Relaxed structures from a DFT study of C on Si's site near the interface of nitrided SiO2 on 4H-SiC(11-20)

They can include metastable forms and reference structures, such as a clean host or a free molecule. Learned potentials proposed many of the starting structures, and made any amorphous part.

A periodic cell (C69H4N12O60Si106, charge -2), relaxed in r2SCAN:
251
Lattice="10.6618 0 0 0 10.0772 0 0.2082 1.0451 27.3764" pbc="T T T"
C 2.709 2.088 0.568
Si 0.952 2.863 0.648
Si 2.582 0.098 0.654
Si 8.02 0.405 0.734
Si 10.036 5.466 0.67
Si 6.214 7.824 0.723
C 6.305 9.697 0.692
Si 6.267 2.848 0.784
N 0.901 4.63 0.813
Si 4.596 5.276 0.769
N 7.86 2.156 0.904
N 6.221 4.602 0.876
N 4.637 7.034 0.873
N 10.234 7.215 0.948
C 0.985 7.797 0.916
N 0.993 9.364 0.903
C 0.049 2.094 2.12
C 8.966 4.699 2.082
C 1.809 7.203 2.119
C 7.254 7.174 2.118
C 3.623 9.652 2.131
C 8.964 9.705 2.148
Si 0.093 0.18 2.166
Si 5.372 0.262 2.195
C 5.346 2.149 2.243
Si 3.572 2.741 2.204
Si 8.937 2.79 2.173
C 3.581 4.646 2.201
Si 1.819 5.285 2.172
Si 7.19 5.292 2.172
Si 3.638 7.76 2.175
Si 9.051 7.821 2.166
Si 2.716 0.216 3.708
Si 8.074 0.261 3.73
C 2.696 2.117 3.734
C 8.069 2.162 3.741
Si 0.913 2.752 3.712
C 0.944 4.65 3.719
C 6.297 4.669 3.735
Si 4.496 5.277 3.743
Si 9.832 5.284 3.711
C 4.513 7.17 3.727
C 9.838 7.187 3.745
Si 0.957 7.808 3.744
Si 6.308 7.805 3.7
C 0.941 9.688 3.747
C 6.291 9.696 3.713
Si 6.28 2.774 3.761
C 7.177 7.184 5.247
Si 0.063 0.241 5.277
Si 5.404 0.244 5.263
C 0.054 2.138 5.278
C 5.389 2.138 5.285
Si 3.609 2.754 5.278
Si 8.946 2.772 5.281
C 3.616 4.64 5.273
C 8.946 4.657 5.258
Si 1.841 5.278 5.254
Si 7.175 5.289 5.273
C 1.857 7.17 5.252
Si 3.63 7.8 5.26
Si 8.956 7.811 5.271
C 3.623 9.689 5.255
C 8.948 9.698 5.265
C 2.721 2.137 6.821
C 8.054 2.144 6.829
Si 0.948 2.763 6.813
Si 6.274 2.768 6.818
C 0.955 4.651 6.803
C 6.284 4.654 6.812
Si 4.507 5.275 6.809
Si 9.839 5.289 6.796
C 4.512 7.174 6.799
C 9.846 7.178 6.799
Si 0.957 7.805 6.788
Si 6.286 7.809 6.793
C 0.957 9.69 6.818
C 6.286 9.693 6.799
Si 2.729 10.324 6.809
Si 8.058 10.326 6.805
C 8.954 4.652 8.343
Si 1.844 5.283 8.338
Si 7.181 5.29 8.335
C 1.851 7.177 8.323
C 7.185 7.179 8.322
Si 3.63 7.806 8.338
Si 8.96 7.804 8.328
C 3.621 9.692 8.346
C 8.957 9.692 8.345
Si 5.397 10.317 8.333
C 5.387 2.139 8.358
C 10.721 2.138 8.358
Si 3.612 2.766 8.356
Si 8.949 2.765 8.364
C 3.618 4.652 8.351
Si 0.074 10.322 8.358
C 2.72 2.139 9.914
C 8.05 2.139 9.908
Si 0.938 2.761 9.893
Si 6.278 2.766 9.885
C 0.953 4.648 9.884
C 6.289 4.656 9.884
Si 4.512 5.287 9.875
Si 9.839 5.275 9.879
C 4.524 7.18 9.88
C 9.854 7.172 9.864
Si 0.97 7.803 9.863
Si 6.297 7.807 9.852
C 0.961 9.688 9.911
C 6.294 9.692 9.869
Si 2.733 10.318 9.887
Si 8.069 10.325 9.884
C 10.714 2.129 11.442
C 5.392 2.15 11.424
Si 3.606 2.768 11.446
Si 8.93 2.752 11.447
C 8.939 4.644 11.435
C 3.637 4.659 11.424
Si 1.85 5.275 11.402
Si 7.167 5.289 11.416
C 1.865 7.179 11.391
C 7.194 7.186 11.391
Si 3.644 7.804 11.414
Si 8.985 7.805 11.397
C 3.629 9.7 11.441
C 8.957 9.694 11.428
Si 5.418 10.327 11.396
Si 10.732 10.306 11.455
Si 9.858 5.286 12.935
C 9.904 7.171 12.938
Si 1.009 7.793 12.94
Si 6.338 7.801 12.947
C 6.312 9.694 12.942
C 2.676 2.145 13.035
C 8.03 2.126 13.04
Si 0.902 2.722 12.999
Si 6.259 2.774 12.969
C 0.946 4.627 12.965
C 6.28 4.662 13.01
Si 4.496 5.288 12.976
C 4.57 7.173 12.994
Si 2.723 10.339 12.984
Si 8.087 10.298 12.987
C 0.971 9.68 13.073
N 2.026 7.108 14.221
N 10.59 2.006 14.329
N 5.236 2.144 14.266
N 3.507 4.63 14.308
N 7.337 7.14 14.262
N 9.028 9.581 14.343
Si 5.36 10.454 14.349
Si 1.893 5.373 14.39
Si 7.254 5.382 14.446
Si 3.604 7.82 14.447
Si 8.953 7.819 14.407
Si 9.002 2.762 14.524
Si 3.651 2.876 14.45
C 9.011 4.667 14.537
C 3.667 9.684 14.467
Si 10.616 10.328 14.549
H 3.154 10.037 15.372
O 6.346 10.106 15.582
O 0.933 5.162 15.725
O 9.655 7.115 15.732
H 8.426 2.276 15.801
O 6.476 4.942 15.811
Si 9.989 5.504 15.893
O 4.182 7.319 15.895
O 3.13 2.529 15.989
O 0.45 9.897 16.091
O 4.144 4.677 17.133
Si 5.73 5.045 17.216
Si 6.381 10.009 17.157
Si 3.316 3.316 17.403
O 9.539 5.074 17.401
Si 4.621 7.59 17.416
O 5.126 9.112 17.635
O 7.761 9.34 17.606
Si 0.523 9.975 17.716
O 6.398 1.403 17.779
O 5.817 6.556 17.778
O 0.375 1.446 18.131
O 1.895 3.568 18.114
O 6.385 3.99 18.252
O 1.939 9.445 18.309
O 3.399 7.332 18.448
O 4.196 2.49 18.501
O 10.067 9.159 18.588
Si 5.803 2.554 18.709
Si 0.917 2.658 19.03
Si 9.847 5.028 18.981
Si 8.512 9.292 19.024
O 0.413 6.036 19.331
O 10.288 3.54 19.44
Si 2.731 8.489 19.354
O 7.878 8.031 19.808
O 8.591 5.499 19.91
O 8.242 10.591 19.973
O 3.942 9.256 20.098
O 6.258 2.306 20.225
O 1.728 2.135 20.326
O 1.774 7.879 20.516
Si 0.638 6.767 20.762
Si 8.405 6.868 20.783
Si 7.166 1.2 20.983
O 9.879 7.39 21.249
Si 4.534 9.77 21.508
O 6.126 10.123 21.488
O 3.758 1.074 21.783
Si 2.322 1.795 21.78
O 1.006 5.685 21.917
O 7.416 6.66 22.038
O 7.986 1.995 22.136
O 1.243 10.917 22.528
O 9.617 4.133 22.647
O 4.202 8.634 22.612
O 2.587 3.129 22.658
O 6.934 4.269 22.938
Si 8.25 3.315 23.053
Si 10.798 5.142 23.183
Si 6.784 5.846 23.313
O 5.245 6.351 23.581
Si 4.8 7.903 23.931
O 10.157 6.375 23.973
Si 0.961 10.793 24.125
Si 2.271 3.353 24.235
O 6.226 8.598 24.159
O 1.136 4.491 24.262
O 10.04 10.825 24.341
O 8.486 2.848 24.588
O 7.663 6.026 24.668
O 1.668 9.489 24.724
O 1.633 2.001 24.845
O 8.817 8.319 24.903
O 7.494 10.573 24.99
O 3.563 3.727 25.103
Si 9.07 6.734 25.1
Si 8.827 1.384 25.186
O 3.798 8.155 25.191
Si 7.375 8.985 25.197
Si 2.685 9.117 25.939
Si 4.033 3.961 26.644
O 9.541 6.287 26.572
O 6.977 8.414 26.639
O 3.336 10.45 26.636
O 9.15 1.323 26.753
O 5.596 3.458 26.823
H 0.416 3.602 26.784
O 4.116 5.598 26.832
O 1.794 8.365 27.079
H 5.971 11.091 27.181

A periodic cell (C69H4N12O60Si106, charge -1, net moment 1 μB), relaxed in r2SCAN:
251
Lattice="10.6618 0 0 0 10.0772 0 0.2082 1.0451 27.3764" pbc="T T T"
C 0.534 8.044 0.42
C 2.733 2.124 0.546
Si 0.98 2.902 0.633
Si 10.057 5.457 0.645
Si 2.511 0.124 0.711
Si 8.022 0.405 0.736
Si 6.221 7.815 0.738
N 0.782 9.348 0.715
C 6.315 9.687 0.698
Si 6.283 2.848 0.772
N 0.929 4.667 0.828
Si 4.617 5.273 0.772
N 7.875 2.158 0.889
N 6.249 4.6 0.881
N 4.661 7.021 0.901
N 10.124 7.278 0.857
Si 0.141 0.205 2.139
C 0.06 2.119 2.1
Si 8.95 2.797 2.143
C 8.989 4.712 2.075
C 7.26 7.181 2.15
C 3.631 9.615 2.135
Si 5.373 0.244 2.19
C 5.369 2.129 2.232
Si 3.601 2.727 2.184
C 3.625 4.61 2.203
Si 1.876 5.309 2.212
Si 7.207 5.293 2.175
Si 3.642 7.711 2.218
Si 9.028 7.854 2.193
C 8.977 9.729 2.161
C 1.981 7.08 2.341
Si 2.721 0.2 3.674
Si 8.089 0.263 3.723
C 2.715 2.101 3.713
C 8.093 2.168 3.729
Si 0.939 2.735 3.699
Si 6.296 2.766 3.743
C 0.956 4.617 3.734
C 6.323 4.658 3.741
Si 4.526 5.275 3.74
Si 9.863 5.284 3.702
C 9.872 7.181 3.73
Si 1.027 7.758 3.71
Si 6.34 7.801 3.736
C 0.956 9.654 3.729
C 6.31 9.694 3.724
C 4.586 7.168 3.771
Si 0.084 0.219 5.258
Si 5.408 0.233 5.257
C 0.073 2.116 5.264
C 5.405 2.131 5.276
Si 3.62 2.743 5.252
Si 8.969 2.761 5.269
C 3.631 4.633 5.275
C 8.97 4.65 5.258
Si 1.851 5.272 5.26
Si 7.196 5.281 5.272
C 1.865 7.165 5.309
C 7.218 7.175 5.279
Si 3.645 7.786 5.272
Si 8.989 7.797 5.267
C 3.632 9.68 5.255
C 8.964 9.687 5.267
C 2.739 2.126 6.81
C 8.071 2.134 6.815
Si 0.962 2.749 6.797
Si 6.292 2.757 6.805
C 0.967 4.637 6.814
C 6.298 4.646 6.816
Si 4.518 5.273 6.806
Si 9.859 5.277 6.798
C 4.53 7.168 6.826
C 9.864 7.171 6.816
Si 0.981 7.791 6.816
Si 6.305 7.794 6.802
C 0.969 9.681 6.823
C 6.298 9.684 6.806
Si 2.744 10.307 6.796
Si 8.076 10.316 6.801
C 5.401 2.132 8.347
Si 3.624 2.753 8.347
C 8.96 4.643 8.348
Si 1.85 5.272 8.345
Si 7.185 5.277 8.345
C 7.193 7.17 8.346
Si 8.969 7.793 8.341
Si 5.407 10.314 8.335
C 0.072 2.128 8.351
Si 8.958 2.753 8.351
C 3.628 4.642 8.354
C 1.861 7.167 8.362
Si 3.636 7.792 8.353
C 3.63 9.683 8.354
C 8.964 9.682 8.352
Si 0.08 10.312 8.355
C 2.731 2.129 9.905
C 8.062 2.131 9.902
Si 0.95 2.747 9.89
Si 6.284 2.757 9.878
C 0.957 4.637 9.892
C 6.292 4.646 9.892
Si 4.516 5.276 9.884
Si 9.842 5.269 9.886
C 4.529 7.173 9.903
C 9.858 7.165 9.885
Si 0.976 7.788 9.885
Si 6.306 7.795 9.875
C 0.965 9.679 9.92
C 6.297 9.684 9.876
Si 2.742 10.309 9.895
Si 8.075 10.313 9.886
C 5.399 2.143 11.418
C 10.72 2.123 11.436
Si 8.936 2.741 11.45
Si 3.608 2.759 11.443
C 8.939 4.635 11.441
C 3.634 4.651 11.43
Si 1.847 5.262 11.42
Si 7.166 5.28 11.428
C 1.865 7.169 11.418
C 7.194 7.177 11.414
Si 3.647 7.793 11.44
Si 8.982 7.793 11.415
C 8.957 9.686 11.437
Si 5.416 10.318 11.402
C 3.627 9.691 11.452
Si 10.734 10.303 11.466
C 6.308 9.688 12.95
C 2.68 2.138 13.032
C 8.033 2.121 13.036
Si 0.903 2.715 13.002
Si 6.263 2.764 12.973
C 0.942 4.619 12.975
C 6.277 4.655 13.016
Si 4.492 5.284 12.989
Si 9.855 5.277 12.95
C 4.567 7.166 13.015
C 9.902 7.165 12.955
Si 1.01 7.782 12.968
Si 6.334 7.791 12.968
Si 2.72 10.33 12.996
Si 8.086 10.293 13.001
C 0.965 9.671 13.081
N 2.024 7.1 14.243
N 10.589 1.999 14.325
N 5.236 2.136 14.258
N 3.502 4.621 14.31
N 7.334 7.133 14.275
N 9.022 9.574 14.348
Si 1.889 5.364 14.407
Si 8.948 7.812 14.429
Si 5.359 10.448 14.364
Si 9.003 2.759 14.53
Si 3.65 2.867 14.459
C 9.004 4.663 14.544
Si 7.247 5.374 14.465
Si 3.6 7.815 14.473
C 3.662 9.681 14.477
Si 10.611 10.323 14.566
H 3.151 10.038 15.382
O 6.344 10.097 15.589
O 0.921 5.15 15.731
O 9.652 7.109 15.746
H 8.424 2.265 15.8
O 6.467 4.937 15.82
Si 9.98 5.497 15.912
O 4.183 7.32 15.911
O 3.134 2.52 15.988
O 0.438 9.897 16.1
O 4.14 4.678 17.122
Si 5.723 5.045 17.232
Si 6.377 10.014 17.17
Si 3.309 3.321 17.402
O 9.514 5.063 17.407
Si 4.618 7.593 17.439
O 5.123 9.116 17.645
O 7.762 9.353 17.611
Si 0.516 9.983 17.733
O 6.38 1.416 17.769
O 5.814 6.557 17.788
O 0.367 1.459 18.128
O 1.875 3.587 18.074
O 6.375 3.991 18.266
O 1.936 9.455 18.311
O 4.181 2.498 18.504
O 3.391 7.34 18.46
O 10.059 9.169 18.602
Si 5.788 2.555 18.72
Si 0.916 2.68 19.014
Si 9.828 5.036 18.991
Si 8.502 9.296 19.038
O 0.383 6.065 19.312
O 10.289 3.554 19.443
Si 2.722 8.5 19.366
O 7.857 8.028 19.803
O 8.574 5.499 19.923
O 8.22 10.589 19.987
O 3.934 9.259 20.115
O 6.236 2.295 20.233
O 1.776 2.181 20.282
O 1.752 7.896 20.515
Si 0.613 6.786 20.75
Si 8.383 6.873 20.791
Si 7.147 1.198 21.002
O 9.857 7.406 21.246
Si 4.515 9.77 21.532
O 6.106 10.127 21.517
O 3.724 1.065 21.812
Si 2.321 1.846 21.754
O 0.983 5.688 21.886
O 7.396 6.671 22.049
O 7.972 1.998 22.146
O 1.168 0.953 22.467
O 2.612 3.176 22.631
O 4.188 8.63 22.634
O 9.619 4.122 22.66
O 6.931 4.275 22.943
Si 8.243 3.318 23.062
Si 10.795 5.151 23.167
Si 6.769 5.849 23.323
O 5.23 6.35 23.602
O 10.141 6.385 23.946
Si 4.774 7.896 23.956
Si 0.944 10.867 24.063
Si 2.29 3.4 24.207
O 1.165 4.546 24.242
O 6.189 8.596 24.218
O 10.036 10.827 24.352
O 8.473 2.849 24.599
O 1.726 9.57 24.585
O 7.654 6.027 24.677
O 1.616 2.059 24.807
O 8.812 8.319 24.903
O 7.488 10.566 25
O 3.586 3.75 25.081
Si 9.067 6.731 25.085
Si 8.816 1.384 25.189
O 3.746 8.151 25.209
Si 7.37 8.979 25.218
Si 2.64 9.174 25.863
Si 4.053 3.983 26.622
O 9.571 6.278 26.551
O 7.02 8.402 26.672
O 3.254 10.439 26.677
O 9.148 1.31 26.757
O 5.614 3.471 26.81
H 0.437 3.647 26.77
O 4.152 5.619 26.819
O 1.518 8.462 26.884
H 5.973 11.077 27.189

A periodic cell (C69H4N12O60Si106), relaxed in r2SCAN:
251
Lattice="10.6618 0 0 0 10.0772 0 0.2082 1.0451 27.3764" pbc="T T T"
Si 2.61 0.093 0.625
C 2.712 2.089 0.558
Si 0.959 2.871 0.614
Si 8.031 0.403 0.716
Si 10.054 5.478 0.653
Si 6.236 7.818 0.711
C 6.316 9.692 0.696
Si 6.278 2.851 0.761
N 0.918 4.635 0.812
Si 4.609 5.279 0.761
N 7.867 2.156 0.889
N 6.233 4.604 0.876
N 4.658 7.035 0.888
C 1.003 7.825 0.919
N 1.012 9.392 0.908
N 10.25 7.231 0.959
C 0.067 2.096 2.099
Si 8.941 2.789 2.141
C 8.985 4.699 2.082
C 1.824 7.22 2.132
C 7.267 7.176 2.128
C 3.636 9.656 2.13
Si 0.091 0.181 2.162
Si 5.388 0.269 2.189
C 5.357 2.153 2.228
Si 3.585 2.74 2.188
C 3.593 4.651 2.203
Si 1.83 5.292 2.16
Si 7.204 5.289 2.166
Si 3.652 7.76 2.172
Si 9.063 7.826 2.171
C 8.971 9.71 2.154
Si 2.733 0.218 3.709
Si 8.083 0.26 3.724
C 2.71 2.117 3.718
C 8.084 2.166 3.726
Si 0.935 2.748 3.697
Si 6.288 2.776 3.744
C 0.955 4.652 3.717
C 6.308 4.669 3.734
Si 4.513 5.274 3.742
Si 9.842 5.294 3.708
C 4.523 7.175 3.736
Si 0.967 7.805 3.746
Si 6.324 7.803 3.709
C 0.951 9.69 3.748
C 6.301 9.697 3.716
C 9.849 7.194 3.758
Si 0.071 0.247 5.279
Si 5.41 0.242 5.262
C 0.065 2.141 5.258
C 5.399 2.138 5.273
Si 3.616 2.752 5.264
Si 8.953 2.77 5.272
C 3.623 4.642 5.274
C 8.956 4.658 5.257
Si 1.844 5.271 5.264
Si 7.179 5.287 5.273
C 1.862 7.168 5.265
C 7.184 7.182 5.263
Si 3.639 7.798 5.274
Si 8.96 7.808 5.28
C 3.63 9.687 5.258
C 8.956 9.697 5.27
C 2.731 2.135 6.809
C 8.062 2.142 6.815
Si 0.954 2.76 6.804
Si 6.284 2.764 6.812
C 0.956 4.648 6.807
C 6.289 4.653 6.813
Si 4.51 5.278 6.814
Si 9.843 5.284 6.804
C 4.516 7.174 6.816
C 9.848 7.178 6.814
Si 0.964 7.798 6.806
Si 6.292 7.802 6.803
C 0.96 9.688 6.819
C 6.29 9.69 6.804
Si 2.736 10.318 6.807
Si 8.067 10.325 6.81
C 0.065 2.134 8.347
C 5.393 2.139 8.346
C 8.951 4.649 8.347
Si 1.842 5.278 8.348
C 1.85 7.173 8.342
C 7.182 7.176 8.338
Si 8.959 7.799 8.349
Si 5.4 10.321 8.342
Si 3.616 2.759 8.356
Si 8.949 2.76 8.357
C 3.619 4.649 8.351
Si 7.176 5.283 8.35
Si 3.626 7.799 8.354
C 3.622 9.689 8.352
C 8.956 9.689 8.351
Si 0.071 10.317 8.364
C 2.723 2.134 9.904
C 8.055 2.136 9.901
Si 0.943 2.752 9.895
Si 6.277 2.762 9.884
C 0.949 4.642 9.887
C 6.284 4.651 9.89
Si 4.508 5.28 9.889
Si 9.833 5.274 9.892
C 4.519 7.177 9.895
C 9.849 7.17 9.883
Si 0.966 7.793 9.882
Si 6.297 7.8 9.877
C 0.958 9.683 9.916
C 6.289 9.688 9.874
Si 2.735 10.315 9.902
Si 8.067 10.318 9.893
C 5.392 2.146 11.418
C 10.714 2.127 11.434
Si 3.602 2.762 11.45
C 8.932 4.638 11.44
C 3.627 4.655 11.428
Si 1.84 5.265 11.423
Si 7.159 5.283 11.433
C 1.858 7.172 11.408
C 7.186 7.18 11.41
Si 3.639 7.797 11.441
Si 8.974 7.797 11.42
C 3.621 9.694 11.449
C 8.95 9.689 11.436
Si 5.409 10.321 11.408
Si 8.929 2.744 11.456
Si 10.727 10.306 11.471
C 6.302 9.689 12.949
C 2.674 2.141 13.033
C 8.027 2.123 13.036
Si 0.898 2.716 13.006
Si 6.257 2.766 12.979
C 0.936 4.621 12.972
C 6.272 4.657 13.014
Si 4.486 5.285 12.993
Si 9.848 5.279 12.955
C 4.56 7.168 13.009
C 9.895 7.167 12.953
Si 1.002 7.784 12.967
Si 6.327 7.793 12.971
Si 2.714 10.333 13
Si 8.08 10.295 13.007
C 0.959 9.672 13.075
N 2.018 7.1 14.234
N 10.583 1.998 14.323
N 5.229 2.136 14.259
N 3.496 4.621 14.309
N 7.328 7.132 14.272
N 9.017 9.574 14.347
Si 1.884 5.365 14.41
Si 8.942 7.812 14.434
Si 5.354 10.448 14.371
Si 8.998 2.759 14.535
Si 3.645 2.868 14.469
C 9 4.663 14.545
Si 7.24 5.373 14.469
Si 3.594 7.815 14.474
C 3.656 9.681 14.477
Si 10.607 10.322 14.568
H 3.145 10.037 15.382
O 6.345 10.092 15.586
O 0.919 5.148 15.73
O 9.648 7.106 15.745
H 8.416 2.262 15.801
O 6.456 4.926 15.815
Si 9.978 5.494 15.919
O 4.183 7.309 15.902
O 3.126 2.517 15.993
O 0.445 9.882 16.09
O 4.136 4.661 17.131
Si 5.72 5.03 17.234
Si 6.38 9.998 17.17
Si 3.31 3.302 17.42
O 9.521 5.054 17.41
Si 4.619 7.58 17.432
O 5.12 9.103 17.633
O 7.76 9.327 17.608
Si 0.521 9.959 17.728
O 6.393 1.399 17.769
O 5.816 6.545 17.779
O 0.364 1.435 18.118
O 1.883 3.553 18.11
O 6.381 3.976 18.261
O 1.941 9.434 18.306
O 3.39 7.317 18.448
O 4.193 2.475 18.508
O 10.064 9.138 18.585
Si 5.801 2.539 18.72
Si 0.906 2.64 19.029
Si 9.833 5.008 18.996
Si 8.511 9.274 19.031
O 0.399 6.02 19.331
O 10.278 3.519 19.443
Si 2.725 8.475 19.359
O 7.873 8.011 19.808
O 8.577 5.478 19.92
O 8.243 10.574 19.977
O 3.943 9.231 20.102
O 6.259 2.283 20.231
O 1.725 2.108 20.314
O 1.762 7.869 20.514
Si 0.631 6.753 20.761
Si 8.398 6.852 20.789
Si 7.167 1.179 20.991
O 9.872 7.369 21.257
Si 4.537 9.752 21.509
O 6.13 10.099 21.495
O 3.763 1.059 21.779
Si 2.327 1.776 21.764
O 1.009 5.669 21.912
O 7.412 6.65 22.05
O 7.983 1.974 22.149
O 1.25 10.901 22.525
O 2.587 3.115 22.641
O 9.614 4.12 22.647
O 4.198 8.625 22.625
O 6.934 4.252 22.954
Si 8.25 3.3 23.053
Si 10.801 5.124 23.173
Si 6.785 5.83 23.318
O 5.249 6.337 23.602
Si 4.804 7.889 23.931
O 10.172 6.358 23.978
Si 0.973 10.783 24.115
Si 2.273 3.339 24.211
O 6.224 8.594 24.175
O 1.134 4.469 24.259
O 10.054 10.81 24.349
O 8.497 2.839 24.595
O 7.667 6.016 24.679
O 1.673 9.479 24.733
O 1.655 1.985 24.844
O 8.829 8.311 24.9
O 7.505 10.564 25.018
O 3.565 3.727 25.087
Si 9.077 6.723 25.085
Si 8.841 1.376 25.18
O 3.809 8.137 25.209
Si 7.388 8.974 25.19
Si 2.7 9.109 25.926
Si 4.038 3.96 26.613
O 9.551 6.297 26.576
O 7.007 8.401 26.646
O 3.364 10.44 26.635
O 9.173 1.318 26.757
O 5.599 3.458 26.815
H 0.415 3.62 26.756
O 4.118 5.59 26.845
O 1.811 8.388 27.102
H 5.984 11.078 27.18
